Relaxed structures from a DFT study of an adlayer of RuCp on Ru/Si-terminated CsCl-type RuSi(110)

They can include metastable forms and reference structures, such as a clean host or a free molecule. Learned potentials proposed many of the starting structures, and made any amorphous part.

A slab (C30H30Ru62Si56), relaxed in rev-vdW-DF2 with the first 56 atoms held:
178
Lattice="14.3579 0 0 -4.786 11.8446 0 0 0 27.5" pbc="T T F"
Si 3.59 0 6
Si 10.768 0 6
Ru 1.196 0.846 6
Ru 8.375 0.846 6
Si 5.982 1.692 6
Si 13.161 1.692 6
Ru 3.59 2.538 6
Ru 10.768 2.538 6
Si 1.196 3.384 6
Si 8.375 3.384 6
Ru -1.196 4.23 6
Ru 5.982 4.23 6
Si 3.59 5.076 6
Si 10.768 5.076 6
Ru 1.196 5.922 6
Ru 8.375 5.922 6
Si -1.196 6.768 6
Si 5.982 6.768 6
Ru 3.59 7.614 6
Ru 10.768 7.614 6
Si 1.197 8.46 6
Si 8.375 8.46 6
Ru -1.196 9.306 6
Ru 5.982 9.306 6
Si -3.59 10.152 6
Si 3.59 10.152 6
Ru 1.197 10.999 6
Ru 8.375 10.999 6
Si 0 0 8.072
Si 7.179 0 8.072
Ru 4.786 0.846 8.072
Ru 11.965 0.846 8.072
Si 2.393 1.692 8.072
Si 9.572 1.692 8.072
Ru 0 2.538 8.072
Ru 7.179 2.538 8.072
Si 4.786 3.384 8.072
Si 11.965 3.384 8.072
Ru 2.393 4.23 8.072
Ru 9.572 4.23 8.072
Si 0 5.076 8.072
Si 7.179 5.076 8.072
Ru -2.393 5.922 8.072
Ru 4.786 5.922 8.072
Si 2.393 6.768 8.072
Si 9.572 6.768 8.072
Ru 0 7.614 8.072
Ru 7.179 7.614 8.072
Si -2.393 8.46 8.072
Si 4.786 8.46 8.072
Ru 2.393 9.306 8.072
Ru 9.572 9.306 8.072
Si 0 10.152 8.072
Si 7.179 10.152 8.072
Ru -2.393 10.999 8.072
Ru 4.786 10.999 8.072
Ru 5.99 9.325 10.047
Ru 1.251 0.859 10.071
Ru 8.398 0.881 10.09
Ru 10.811 2.537 10.081
Ru 3.622 2.576 10.105
Ru -1.2 4.244 10.107
Ru 6.032 4.235 10.065
Ru 1.201 5.905 10.07
Ru 8.408 5.948 10.108
Ru 3.58 7.606 10.07
Ru 10.832 7.622 10.062
Si 8.366 8.458 10.149
Ru -1.158 9.348 10.098
Si 3.595 10.137 10.149
Ru 1.247 11.014 10.097
Ru 8.406 11.029 10.077
Si 5.957 1.677 10.217
Si 13.164 1.662 10.227
Si 1.171 3.377 10.208
Si 8.379 3.368 10.198
Si 3.592 5.079 10.171
Si 10.745 5.069 10.203
Si -1.182 6.772 10.2
Si 5.945 6.754 10.154
Si 1.205 8.46 10.231
Si -3.624 10.131 10.163
Si -1.199 11.828 10.208
Si 5.98 11.84 10.155
Ru -0.038 2.511 12.139
Ru 9.546 4.177 12.131
Ru 4.768 5.896 12.089
Ru -0.017 7.63 12.129
Ru 7.079 7.652 12.067
Ru 9.503 9.253 12.071
Ru 4.777 10.976 12.07
Si 7.211 0.117 12.246
Ru 4.707 0.807 12.152
Ru 11.871 0.799 12.16
Si 2.44 1.904 12.18
Ru 7.094 2.568 12.16
Ru 2.339 4.335 12.172
Ru 11.855 5.99 12.172
Ru 2.464 9.332 12.156
Si 7.171 10.169 12.227
Ru -2.558 10.983 12.158
Si 12.004 3.525 12.258
Si -0.278 5.03 12.268
Si 7.23 5.204 12.281
Si 2.529 6.946 12.344
Si 4.726 8.434 12.265
Si -2.381 8.56 12.315
Si -0.317 10.101 12.332
Si 9.316 1.603 12.374
Si 4.552 3.326 12.398
Si 9.274 6.66 12.383
Si 9.281 11.708 12.466
Ru 1.433 0.727 13.935
Ru 1.207 5.736 13.948
Ru 1.264 10.755 13.931
Ru 10.896 2.335 13.981
Ru 6.048 4.167 14.021
Ru 10.699 7.473 14.021
H -0.057 8.27 14.773
H -3.946 10.186 14.876
H 7.84 0.929 14.956
H -0.591 2.5 14.999
H 1.954 3.357 15.033
H 4.146 6.196 14.975
H 5.23 1.439 15.069
H -1.437 6.001 15.143
H 8.199 8.665 15.102
H 10.023 4.814 15.22
H 6.765 6.804 15.155
C 0.33 7.355 15.211
C 7.094 0.244 15.336
H 8.339 2.718 15.284
C 10.363 9.206 15.332
C 5.688 0.514 15.408
C 0.26 1.94 15.37
C 1.613 2.392 15.399
C 4.922 5.548 15.367
C -0.401 6.154 15.436
C 9.197 8.388 15.433
C 9.39 2.676 15.55
C 10.269 3.805 15.537
C 6.312 5.863 15.457
H 2.501 7.842 15.533
C 1.686 7.125 15.612
C 0.245 0.582 15.822
C 4.745 4.209 15.831
C 2.544 10.758 15.81
C 2.423 1.334 15.902
C 10.148 1.523 15.947
C 11.568 3.346 15.883
H 3.805 3.672 15.882
C -2.887 8.482 15.877
H 3.509 10.265 15.895
C 0.261 11.188 15.905
H 8.947 11.778 15.893
H 12.456 3.966 15.952
C 6.985 4.73 16.017
C 0.48 5.21 16.048
C 9.591 7.15 16.012
H -1.865 8.843 15.956
H 9.77 0.512 16.077
H 3.492 1.383 16.072
C 11.495 1.933 16.135
H -0.802 11.044 16.059
C 1.587 0.216 16.169
C 6.026 3.702 16.237
C 1.768 5.803 16.161
C 1.276 10.214 16.163
H 8.036 4.653 16.261
H 8.929 6.329 16.25
C 10.995 7.195 16.277
H 0.218 4.215 16.39
H 12.305 1.302 16.478
H 2.638 5.359 16.629
H 1.101 9.237 16.597
H -2.896 11.117 16.611
H 6.224 2.733 16.687
H 11.569 6.418 16.772

A slab (C30H30Ru62Si56), relaxed in rev-vdW-DF2 with the first 56 atoms held:
178
Lattice="14.3579 0 0 -4.786 11.8446 0 0 0 27.5" pbc="T T F"
Si 3.59 0 6
Si 10.768 0 6
Ru 1.196 0.846 6
Ru 8.375 0.846 6
Si 5.982 1.692 6
Si 13.161 1.692 6
Ru 3.59 2.538 6
Ru 10.768 2.538 6
Si 1.196 3.384 6
Si 8.375 3.384 6
Ru -1.196 4.23 6
Ru 5.982 4.23 6
Si 3.59 5.076 6
Si 10.768 5.076 6
Ru 1.196 5.922 6
Ru 8.375 5.922 6
Si -1.196 6.768 6
Si 5.982 6.768 6
Ru 3.59 7.614 6
Ru 10.768 7.614 6
Si 1.197 8.46 6
Si 8.375 8.46 6
Ru -1.196 9.306 6
Ru 5.982 9.306 6
Si -3.59 10.152 6
Si 3.59 10.152 6
Ru 1.197 10.999 6
Ru 8.375 10.999 6
Si 0 0 8.072
Si 7.179 0 8.072
Ru 4.786 0.846 8.072
Ru 11.965 0.846 8.072
Si 2.393 1.692 8.072
Si 9.572 1.692 8.072
Ru 0 2.538 8.072
Ru 7.179 2.538 8.072
Si 4.786 3.384 8.072
Si 11.965 3.384 8.072
Ru 2.393 4.23 8.072
Ru 9.572 4.23 8.072
Si 0 5.076 8.072
Si 7.179 5.076 8.072
Ru -2.393 5.922 8.072
Ru 4.786 5.922 8.072
Si 2.393 6.768 8.072
Si 9.572 6.768 8.072
Ru 0 7.614 8.072
Ru 7.179 7.614 8.072
Si -2.393 8.46 8.072
Si 4.786 8.46 8.072
Ru 2.393 9.306 8.072
Ru 9.572 9.306 8.072
Si 0 10.152 8.072
Si 7.179 10.152 8.072
Ru -2.393 10.999 8.072
Ru 4.786 10.999 8.072
Ru 6.003 9.335 10.045
Ru 1.231 0.905 10.083
Ru 8.414 0.871 10.096
Ru 3.641 2.544 10.082
Ru 10.801 2.556 10.099
Ru 6.012 4.25 10.08
Ru -1.193 4.271 10.087
Ru 1.229 5.918 10.086
Ru 8.396 5.959 10.085
Si 5.944 6.767 10.142
Ru 3.592 7.632 10.053
Ru 10.84 7.62 10.056
Ru -1.149 9.348 10.097
Ru 1.257 11.029 10.064
Ru 8.441 11.007 10.088
Si 5.976 1.688 10.198
Si 13.17 1.677 10.232
Si 8.373 3.387 10.204
Si 3.585 5.072 10.191
Si 10.737 5.077 10.207
Si -1.199 6.767 10.184
Si 1.171 8.453 10.201
Si 8.364 8.456 10.155
Si -3.598 10.131 10.191
Si 3.584 10.119 10.178
Si -1.204 11.814 10.197
Si 6.003 11.832 10.174
Si 1.182 3.404 10.264
Ru 4.785 0.747 12.124
Ru 11.931 0.782 12.121
Si 2.498 1.734 12.146
Ru 7.131 2.556 12.134
Ru 9.537 4.22 12.138
Ru 4.77 5.947 12.093
Ru -0.057 7.566 12.111
Ru 7.062 7.632 12.068
Ru 9.521 9.189 12.09
Ru 2.344 9.286 12.119
Ru 4.792 10.931 12.092
Ru -2.484 10.985 12.121
Si 7.244 0.054 12.192
Si 9.416 1.589 12.231
Ru -0.076 2.551 12.191
Ru 2.466 4.218 12.175
Ru 11.829 5.976 12.186
Si 7.187 10.134 12.23
Si 4.675 3.229 12.309
Si 11.953 3.413 12.305
Si -0.351 4.968 12.322
Si 7.195 5.111 12.272
Si 2.472 6.856 12.254
Si 4.653 8.413 12.293
Si -2.371 8.544 12.301
Si 9.222 6.635 12.425
Si -0.205 10.037 12.492
Si 9.362 11.614 12.466
Ru 1.181 1.008 13.938
Ru 1.17 5.728 13.902
Ru 10.65 2.332 14.02
Ru 5.813 4.333 14.035
Ru 10.75 7.371 14.049
Ru 1.367 10.944 14.035
H 3.96 1.391 14.692
H -3.936 10.145 14.81
H 8.062 1.184 14.897
H 6.982 6.88 14.88
H 0.262 8.326 14.903
H -1.249 3.508 15.066
H 8.495 4.623 15.114
C 2.994 1.28 15.172
H 2.264 3.388 15.249
H 8.266 8.601 15.162
C 7.438 0.397 15.32
H 12.804 0.836 15.323
C 6.659 5.929 15.297
C 0.603 7.364 15.277
H 2.83 7.659 15.337
C 10.425 9.172 15.288
H 4.019 10.448 15.297
C 12.214 3.004 15.425
C 7.462 4.739 15.432
H -1.266 6.141 15.395
H -1.927 10.919 15.445
C 2.09 2.345 15.486
C 1.974 7.013 15.518
C 9.277 8.343 15.466
C 3.045 10.876 15.524
C 2.403 0.047 15.577
C 12.051 1.584 15.554
C -0.199 6.222 15.573
H 5.519 1.461 15.74
C 6.089 0.542 15.762
C 10.976 3.633 15.787
H 10.786 4.701 15.757
C 5.353 5.641 15.785
H 4.532 6.347 15.814
C -2.796 8.484 15.824
H -1.772 8.849 15.856
C 10.718 1.337 16.002
C 6.654 3.738 16.046
C 0.669 5.188 16.04
C 2.01 5.669 16.007
C 1.118 0.341 16.116
C 0.924 1.761 16.058
C 9.707 7.132 16.076
C 1.931 10.192 16.094
H 10.284 0.361 16.208
C 10.054 2.604 16.151
C 5.348 4.28 16.24
C 0.849 11.122 16.232
H 6.977 2.745 16.334
H 2.886 5.123 16.333
C 11.116 7.216 16.302
H 0.049 2.271 16.441
H 0.357 4.21 16.384
H 9.071 6.301 16.362
H 1.916 9.168 16.443
H 9.045 2.751 16.52
H -4.374 11.471 16.533
H 4.507 3.743 16.677
H -0.116 10.916 16.685
H 11.715 6.481 16.831

A slab (C30H30Ru62Si56), relaxed in rev-vdW-DF2 with the first 56 atoms held:
178
Lattice="14.3579 0 0 -4.786 11.8446 0 0 0 27.5" pbc="T T F"
Si 3.59 0 6
Si 10.768 0 6
Ru 1.196 0.846 6
Ru 8.375 0.846 6
Si 5.982 1.692 6
Si 13.161 1.692 6
Ru 3.59 2.538 6
Ru 10.768 2.538 6
Si 1.196 3.384 6
Si 8.375 3.384 6
Ru -1.196 4.23 6
Ru 5.982 4.23 6
Si 3.59 5.076 6
Si 10.768 5.076 6
Ru 1.196 5.922 6
Ru 8.375 5.922 6
Si -1.196 6.768 6
Si 5.982 6.768 6
Ru 3.59 7.614 6
Ru 10.768 7.614 6
Si 1.197 8.46 6
Si 8.375 8.46 6
Ru -1.196 9.306 6
Ru 5.982 9.306 6
Si -3.59 10.152 6
Si 3.59 10.152 6
Ru 1.197 10.999 6
Ru 8.375 10.999 6
Si 0 0 8.072
Si 7.179 0 8.072
Ru 4.786 0.846 8.072
Ru 11.965 0.846 8.072
Si 2.393 1.692 8.072
Si 9.572 1.692 8.072
Ru 0 2.538 8.072
Ru 7.179 2.538 8.072
Si 4.786 3.384 8.072
Si 11.965 3.384 8.072
Ru 2.393 4.23 8.072
Ru 9.572 4.23 8.072
Si 0 5.076 8.072
Si 7.179 5.076 8.072
Ru -2.393 5.922 8.072
Ru 4.786 5.922 8.072
Si 2.393 6.768 8.072
Si 9.572 6.768 8.072
Ru 0 7.614 8.072
Ru 7.179 7.614 8.072
Si -2.393 8.46 8.072
Si 4.786 8.46 8.072
Ru 2.393 9.306 8.072
Ru 9.572 9.306 8.072
Si 0 10.152 8.072
Si 7.179 10.152 8.072
Ru -2.393 10.999 8.072
Ru 4.786 10.999 8.072
Ru 1.242 0.854 10.066
Ru 8.392 0.878 10.09
Ru 10.81 2.534 10.075
Ru 3.613 2.572 10.104
Ru -1.202 4.247 10.111
Ru 6.026 4.234 10.059
Ru 1.202 5.903 10.073
Ru 8.407 5.946 10.109
Ru 3.576 7.608 10.071
Ru 10.835 7.62 10.065
Ru -1.16 9.346 10.102
Ru 5.986 9.322 10.053
Ru 1.24 11.01 10.097
Ru 8.399 11.019 10.085
Si 5.955 1.677 10.214
Si 13.166 1.666 10.219
Si 1.176 3.375 10.207
Si 8.373 3.368 10.19
Si 3.594 5.079 10.17
Si 10.739 5.066 10.191
Si -1.179 6.766 10.204
Si 5.95 6.757 10.154
Si 1.208 8.456 10.239
Si 8.37 8.453 10.156
Si -3.625 10.134 10.162
Si 3.591 10.136 10.155
Si -1.197 11.839 10.199
Si 5.973 11.84 10.158
Ru 4.709 0.812 12.147
Ru -0.035 2.515 12.134
Ru 9.544 4.173 12.119
Ru 4.773 5.903 12.082
Ru -0.021 7.622 12.137
Ru 7.096 7.654 12.074
Ru 9.51 9.258 12.083
Ru 4.772 10.981 12.075
Ru 11.865 0.821 12.163
Si 2.444 1.895 12.216
Ru 7.087 2.573 12.154
Ru 2.347 4.326 12.173
Ru 11.832 5.977 12.182
Si -2.376 8.589 12.239
Ru 2.457 9.336 12.162
Si 7.152 10.17 12.227
Ru -2.553 11.017 12.155
Si 7.203 0.113 12.265
Si 12.007 3.522 12.272
Si -0.286 5.037 12.273
Si 7.243 5.209 12.286
Si 2.524 6.944 12.346
Si 4.727 8.435 12.264
Si -0.307 10.105 12.327
Si 9.294 1.597 12.371
Si 4.552 3.322 12.401
Si 9.283 6.667 12.43
Si 9.267 11.712 12.423
Ru 1.375 0.684 13.946
Ru 1.225 10.782 13.949
Ru 10.867 2.32 13.984
Ru 6.042 4.186 14.013
Ru 1.215 5.71 13.952
Ru 10.83 7.474 14.014
H -0.577 2.681 14.805
H -0.037 8.231 14.816
H 9.1 9.779 14.779
H 7.654 1.066 15.007
H 9.944 4.864 15.047
H 3.962 5.976 14.976
H 6.465 6.918 15.039
H 5.013 1.403 15.149
H 2.037 3.271 15.085
H -2.578 9.97 15.07
C 0.181 2.035 15.237
H 8.271 2.788 15.18
H -1.421 5.953 15.16
C 0.351 7.307 15.235
C 9.75 9.033 15.226
C 6.957 0.325 15.374
C 1.566 2.345 15.404
C 10.19 3.877 15.426
C 4.82 5.446 15.371
C 6.16 5.936 15.397
C -0.382 6.102 15.447
C -3.192 9.14 15.407
C 5.538 0.503 15.456
C 9.312 2.752 15.485
H 13.405 0.135 15.642
C 1.705 7.071 15.641
H 2.522 7.785 15.572
C -0.018 0.687 15.679
H 8.343 7.356 15.688
C 9.353 7.748 15.698
C 11.479 3.445 15.843
C 2.496 10.848 15.824
C 4.829 4.116 15.891
H 12.365 4.067 15.907
H 3.492 10.416 15.895
C 0.19 11.125 15.925
C 2.201 1.221 16.016
C 10.055 1.626 15.973
H 3.964 3.469 16.008
C 6.997 4.918 15.951
H 9.672 0.625 16.149
H 8.062 4.995 16.135
C 0.492 5.155 16.057
C -2.742 7.971 16.097
H -0.861 10.913 16.093
C 1.225 0.206 16.201
C 11.397 2.053 16.183
C 6.181 3.781 16.238
C 1.779 5.742 16.178
C 1.269 10.212 16.163
H 3.24 1.167 16.32
C 10.509 7.096 16.251
H 0.221 4.161 16.395
H -1.735 7.798 16.456
H 12.197 1.455 16.601
H 2.643 5.287 16.647
H 1.16 9.218 16.579
H 6.511 2.853 16.696
H -3.412 11.099 16.697
H 10.522 6.133 16.754

A slab (C30H30Ru62Si56), relaxed in rev-vdW-DF2 with the first 56 atoms held:
178
Lattice="14.3579 0 0 -4.786 11.8446 0 0 0 27.5" pbc="T T F"
Si 3.59 0 6
Si 10.768 0 6
Ru 1.196 0.846 6
Ru 8.375 0.846 6
Si 5.982 1.692 6
Si 13.161 1.692 6
Ru 3.59 2.538 6
Ru 10.768 2.538 6
Si 1.196 3.384 6
Si 8.375 3.384 6
Ru -1.196 4.23 6
Ru 5.982 4.23 6
Si 3.59 5.076 6
Si 10.768 5.076 6
Ru 1.196 5.922 6
Ru 8.375 5.922 6
Si -1.196 6.768 6
Si 5.982 6.768 6
Ru 3.59 7.614 6
Ru 10.768 7.614 6
Si 1.197 8.46 6
Si 8.375 8.46 6
Ru -1.196 9.306 6
Ru 5.982 9.306 6
Si -3.59 10.152 6
Si 3.59 10.152 6
Ru 1.197 10.999 6
Ru 8.375 10.999 6
Si 0 0 8.072
Si 7.179 0 8.072
Ru 4.786 0.846 8.072
Ru 11.965 0.846 8.072
Si 2.393 1.692 8.072
Si 9.572 1.692 8.072
Ru 0 2.538 8.072
Ru 7.179 2.538 8.072
Si 4.786 3.384 8.072
Si 11.965 3.384 8.072
Ru 2.393 4.23 8.072
Ru 9.572 4.23 8.072
Si 0 5.076 8.072
Si 7.179 5.076 8.072
Ru -2.393 5.922 8.072
Ru 4.786 5.922 8.072
Si 2.393 6.768 8.072
Si 9.572 6.768 8.072
Ru 0 7.614 8.072
Ru 7.179 7.614 8.072
Si -2.393 8.46 8.072
Si 4.786 8.46 8.072
Ru 2.393 9.306 8.072
Ru 9.572 9.306 8.072
Si 0 10.152 8.072
Si 7.179 10.152 8.072
Ru -2.393 10.999 8.072
Ru 4.786 10.999 8.072
Ru 1.245 0.855 10.071
Ru 8.394 0.878 10.089
Ru 10.811 2.534 10.076
Ru 3.616 2.574 10.102
Ru 6.028 4.236 10.059
Ru -1.204 4.25 10.112
Ru 1.202 5.904 10.07
Ru 8.409 5.947 10.11
Ru 3.578 7.608 10.069
Ru 10.837 7.62 10.066
Ru -1.156 9.346 10.101
Ru 5.988 9.324 10.052
Ru 1.241 11.014 10.098
Ru 8.403 11.02 10.085
Si 5.955 1.678 10.217
Si 13.167 1.667 10.218
Si 1.174 3.378 10.206
Si 8.376 3.367 10.19
Si 3.594 5.081 10.169
Si 10.741 5.066 10.194
Si -1.178 6.768 10.204
Si 5.95 6.757 10.153
Si 1.209 8.457 10.236
Si 8.369 8.453 10.155
Si -3.623 10.132 10.159
Si 3.592 10.137 10.155
Si -1.196 11.836 10.205
Si 5.974 11.84 10.156
Ru -0.035 2.517 12.134
Ru 9.547 4.172 12.122
Ru 4.773 5.902 12.082
Ru -0.016 7.622 12.136
Ru 7.094 7.653 12.072
Ru 9.509 9.256 12.081
Ru 4.777 10.982 12.075
Ru 4.706 0.816 12.153
Ru 11.87 0.817 12.16
Si 2.444 1.904 12.196
Ru 7.092 2.572 12.153
Ru 2.346 4.332 12.17
Ru 11.832 5.982 12.188
Si -2.374 8.578 12.246
Ru 2.46 9.334 12.155
Si 7.159 10.171 12.231
Ru -2.554 10.999 12.156
Si 7.2 0.109 12.259
Si 12.009 3.525 12.274
Si -0.286 5.039 12.276
Si 7.242 5.205 12.281
Si 2.528 6.947 12.345
Si 4.729 8.437 12.263
Si -0.302 10.103 12.331
Si 9.297 1.598 12.371
Si 4.553 3.324 12.406
Si 9.279 6.668 12.429
Si 9.28 11.723 12.419
Ru 1.408 0.695 13.93
Ru 10.882 2.31 13.985
Ru 6.041 4.192 14.015
Ru 1.218 5.717 13.951
Ru 10.819 7.466 14.023
Ru 1.228 10.784 13.953
H 9.343 9.954 14.725
H -0.065 8.226 14.83
H -0.549 2.641 14.865
H 7.806 0.972 14.96
H 3.964 5.973 14.998
H 6.458 6.937 14.989
H 2.062 3.293 15.054
H 9.979 4.849 15.056
H -1.419 5.929 15.145
H 5.191 1.45 15.181
H 8.3 2.771 15.223
C 0.335 7.303 15.241
C 9.872 9.132 15.197
H -2.353 9.83 15.169
C 7.08 0.271 15.35
C 0.238 2.015 15.275
C 1.62 2.357 15.389
C 10.224 3.862 15.437
C 4.836 5.457 15.384
C 6.171 5.959 15.37
C -0.384 6.087 15.44
C 5.674 0.521 15.473
C 9.347 2.738 15.51
C -3.078 9.072 15.455
C 1.69 7.077 15.646
H 8.25 7.637 15.564
H 2.503 7.796 15.58
C 9.299 7.905 15.637
H 13.52 0.093 15.732
C 0.087 0.664 15.723
C 11.52 3.431 15.834
H 3.539 10.296 15.822
C 2.563 10.777 15.785
C 4.87 4.136 15.924
H 12.406 4.054 15.885
C 7.032 4.958 15.919
C 2.306 1.244 15.96
C 10.1 1.612 15.984
C 0.497 5.146 16.049
C 0.28 11.174 15.966
H 4.014 3.484 16.073
H 8.101 5.05 16.071
C 1.364 0.203 16.18
H 9.721 0.611 16.166
H 3.361 1.214 16.207
C 11.444 2.038 16.171
C 6.233 3.82 16.243
C 1.777 5.746 16.177
C 10.335 7.121 16.244
C -2.809 7.852 16.153
C 1.316 10.206 16.164
H -0.772 11.015 16.178
H 0.237 4.149 16.383
H 12.251 1.437 16.572
H 2.646 5.297 16.644
H -1.854 7.558 16.57
H 1.165 9.219 16.584
H 6.582 2.901 16.709
H 10.21 6.163 16.743
H -3.231 11.098 16.663

A slab (C35H35Ru63Si56), relaxed in rev-vdW-DF2 with the first 56 atoms held:
189
Lattice="14.3579 0 0 -4.786 11.8446 0 0 0 27.5" pbc="T T F"
Si 3.59 0 6
Si 10.768 0 6
Ru 1.196 0.846 6
Ru 8.375 0.846 6
Si 5.982 1.692 6
Si 13.161 1.692 6
Ru 3.59 2.538 6
Ru 10.768 2.538 6
Si 1.196 3.384 6
Si 8.375 3.384 6
Ru -1.196 4.23 6
Ru 5.982 4.23 6
Si 3.59 5.076 6
Si 10.768 5.076 6
Ru 1.196 5.922 6
Ru 8.375 5.922 6
Si -1.196 6.768 6
Si 5.982 6.768 6
Ru 3.59 7.614 6
Ru 10.768 7.614 6
Si 1.197 8.46 6
Si 8.375 8.46 6
Ru -1.196 9.306 6
Ru 5.982 9.306 6
Si -3.59 10.152 6
Si 3.59 10.152 6
Ru 1.197 10.999 6
Ru 8.375 10.999 6
Si 0 0 8.072
Si 7.179 0 8.072
Ru 4.786 0.846 8.072
Ru 11.965 0.846 8.072
Si 2.393 1.692 8.072
Si 9.572 1.692 8.072
Ru 0 2.538 8.072
Ru 7.179 2.538 8.072
Si 4.786 3.384 8.072
Si 11.965 3.384 8.072
Ru 2.393 4.23 8.072
Ru 9.572 4.23 8.072
Si 0 5.076 8.072
Si 7.179 5.076 8.072
Ru -2.393 5.922 8.072
Ru 4.786 5.922 8.072
Si 2.393 6.768 8.072
Si 9.572 6.768 8.072
Ru 0 7.614 8.072
Ru 7.179 7.614 8.072
Si -2.393 8.46 8.072
Si 4.786 8.46 8.072
Ru 2.393 9.306 8.072
Ru 9.572 9.306 8.072
Si 0 10.152 8.072
Si 7.179 10.152 8.072
Ru -2.393 10.999 8.072
Ru 4.786 10.999 8.072
Ru 1.227 0.84 10.074
Ru 8.377 0.859 10.101
Ru 10.786 2.526 10.071
Ru 3.597 2.567 10.097
Ru -1.204 4.247 10.089
Ru 6.02 4.228 10.066
Ru 1.223 5.91 10.065
Ru 8.392 5.951 10.093
Ru 3.598 7.639 10.091
Ru 10.807 7.614 10.077
Ru -1.178 9.326 10.097
Ru 6.013 9.307 10.068
Ru 1.227 10.996 10.084
Ru 8.391 11.014 10.098
Si 5.963 1.684 10.199
Si 13.169 1.691 10.177
Si 1.18 3.375 10.175
Si 8.383 3.379 10.181
Si 3.597 5.075 10.169
Si 10.755 5.064 10.192
Si -1.192 6.761 10.174
Si 5.961 6.759 10.172
Si 1.192 8.454 10.182
Si 8.375 8.451 10.187
Si -3.606 10.135 10.191
Si 3.598 10.14 10.205
Si -1.196 11.834 10.193
Si 5.974 11.837 10.198
Ru 4.745 0.834 12.117
Ru -0.012 2.535 12.094
Ru 9.548 4.221 12.106
Ru 4.757 5.903 12.088
Ru -0.019 7.593 12.094
Ru 9.527 9.272 12.117
Ru 4.775 10.987 12.12
Ru 11.929 0.927 12.158
Ru 7.099 2.608 12.165
Ru 2.315 4.311 12.164
Ru 11.893 5.979 12.171
Ru 7.072 7.654 12.153
Ru 2.322 9.344 12.175
Si 7.25 10.337 12.246
Ru -2.483 11.028 12.161
Si 7.234 0.168 12.271
Si 9.321 1.639 12.283
Si 2.462 1.871 12.264
Si 4.527 3.329 12.345
Si 12.034 3.538 12.341
Si -0.26 5.006 12.289
Si 7.249 5.229 12.264
Si 9.308 6.717 12.329
Si 2.482 6.936 12.266
Si -2.335 8.606 12.269
Si -0.238 10.102 12.311
Si 9.356 11.791 12.332
Si 4.558 8.4 12.392
Ru 1.274 5.732 13.947
Ru 1.289 0.753 13.975
Ru 10.758 2.372 13.979
Ru 6.032 4.126 13.974
Ru 10.84 7.44 13.987
Ru 6.137 9.201 13.993
Ru 1.26 10.878 13.972
H -0.359 8.127 14.56
H -0.732 2.687 14.843
H 9.64 4.903 14.837
H 4.068 6.139 14.797
H 9.465 9.903 14.756
H 4.073 11.042 14.84
H 5.011 1.591 14.911
H 6.665 6.729 14.977
C 0.167 7.311 15.045
H 8.121 2.709 15.109
H 1.868 3.344 15.086
H -1.383 5.732 15.085
H 6.637 11.831 15.055
C 4.83 5.508 15.245
C 9.952 9.052 15.222
H -1.33 11.276 15.181
C 5.317 0.636 15.328
C 0.049 2.065 15.269
C 9.956 3.963 15.279
H 2.197 8.156 15.313
H -2.277 9.724 15.324
C 4.883 10.469 15.282
C 1.427 2.411 15.425
C 9.154 2.793 15.437
C 6.215 5.821 15.365
C -0.38 6.034 15.366
H 8.304 7.559 15.447
C 6.245 10.883 15.415
C 1.525 7.32 15.478
C -3.014 8.96 15.529
C -0.289 11.322 15.483
C 9.347 7.812 15.592
H 13.327 0.152 15.714
C 6.634 0.287 15.743
C -0.108 0.719 15.723
H 7.496 0.942 15.729
C 4.644 4.183 15.741
H 3.705 3.64 15.769
C 11.268 3.657 15.754
H 12.111 4.334 15.789
H 3.904 8.513 15.822
C 4.791 9.133 15.785
C 2.097 1.317 16.046
C 6.868 4.735 16.022
C 9.956 1.788 16.052
C 0.603 5.297 16.096
C 6.967 9.836 16.057
C 0.502 10.286 16.064
C 1.16 0.259 16.212
C 11.268 2.307 16.23
C 5.91 3.707 16.228
C 1.787 6.081 16.155
C 10.352 6.994 16.201
C -2.782 7.705 16.176
C 1.829 10.771 16.202
H 7.91 4.705 16.317
C 6.077 8.754 16.28
H 9.624 0.8 16.35
H 3.137 1.303 16.352
H 0.149 9.308 16.369
H 8.009 9.863 16.353
H 0.463 4.316 16.538
H 10.2 6.016 16.648
H -1.846 7.377 16.611
H 2.662 10.239 16.648
H 12.102 1.799 16.704
H 6.087 2.754 16.718
H 2.711 5.804 16.652
H -3.436 11.145 16.684
H 6.311 7.828 16.795
